Relaxed point defects in TeCr2O6 (P42/mnm)

Each is one defect in a periodic cell, named by the atoms that it adds and removes. Nearby atoms may have rearranged, and its site needn't be the most stable one. Unless it was free, the lattice is the bulk crystal's, which may come from another functional.

One O vacancy (Cr20O59Te10), relaxed in r2SCAN+U:
89
Lattice="0 4.5608 9.0291 -4.5608 -9.1215 0 18.243 13.6823 0" pbc="T T T"
Te -4.544 -9.104 0
O -3.179 -7.732 0.008
Te 0.029 -4.532 0.002
O 1.379 -3.166 0.001
O 3.19 -1.362 0.002
O 5.916 1.367 0
O 10.498 5.923 0.008
O 12.309 7.753 0.005
Te 13.678 9.118 0.005
O 15.053 10.483 0.003
O 16.889 12.325 0.016
Cr 2.351 2.351 1.449
O -0.873 -3.667 1.466
Cr 2.295 -2.273 1.498
O 5.438 -0.88 1.467
O 0.909 -0.834 1.505
O 3.666 0.884 1.487
Cr 6.841 2.282 1.486
O 5.452 3.696 1.469
O 9.996 3.681 1.473
O 8.245 5.439 1.476
O 12.845 5.466 1.506
Cr 11.398 6.846 1.495
O 14.564 8.229 1.489
O 12.802 10.001 1.468
Cr 15.953 11.401 1.479
O -1.42 -1.411 3.039
O 3.169 -1.405 3.048
Cr -0.079 -0.083 3.03
Cr 4.577 -0.004 3.037
O 5.971 1.401 3.034
O 3.185 3.188 2.995
O 7.716 3.162 3.037
Cr 4.549 4.556 3.015
Cr 9.119 4.557 3.024
O 10.538 5.949 3.045
O 5.959 5.98 3.041
O 12.28 7.722 3.042
Cr 13.671 9.137 3.04
O 15.074 10.537 3.033
Te 2.175 2.176 4.423
O -3.685 -5.413 4.522
O -0.925 -3.644 4.505
O 0.934 -0.871 4.5
O 3.703 0.878 4.519
Te 6.83 2.288 4.515
O 5.471 3.655 4.507
O 8.213 5.469 4.517
Te 6.841 6.834 4.519
Te 11.408 6.84 4.518
O 10.045 8.196 4.517
O 12.761 10.049 4.519
Te 15.94 11.382 4.529
O 14.592 12.767 4.515
O 17.376 14.614 4.499
O 3.104 3.109 5.896
O -1.408 -1.404 5.976
Cr 0.011 0.008 6.022
O 7.713 3.165 5.992
Cr 4.513 4.522 5.983
Cr 9.121 4.558 6.008
O 10.542 5.948 5.993
O 5.937 5.961 5.983
O 7.715 7.71 5.994
O 12.282 7.714 5.996
Cr 9.129 9.117 6.001
Cr 13.671 9.128 6.005
O 10.53 10.521 5.994
O 15.067 10.531 6.007
O 1.374 1.378 6.078
Cr -2.279 -2.278 7.535
Cr 2.286 2.287 7.507
O 5.416 3.671 7.545
O 3.663 5.426 7.546
Cr 6.832 6.832 7.537
Cr 11.407 6.843 7.547
Cr 11.394 11.405 7.542
O 0.87 -0.888 7.564
O -0.886 0.871 7.566
O 0.884 3.7 7.559
O 8.242 5.435 7.556
O 10.007 8.236 7.565
O 8.254 10.002 7.551
O 12.802 10.013 7.574
O 14.562 12.805 7.56
O -1.352 -1.357 9.02
Te 4.552 4.557 9.026
O 7.749 7.752 9.023
Te 9.119 9.122 9.025
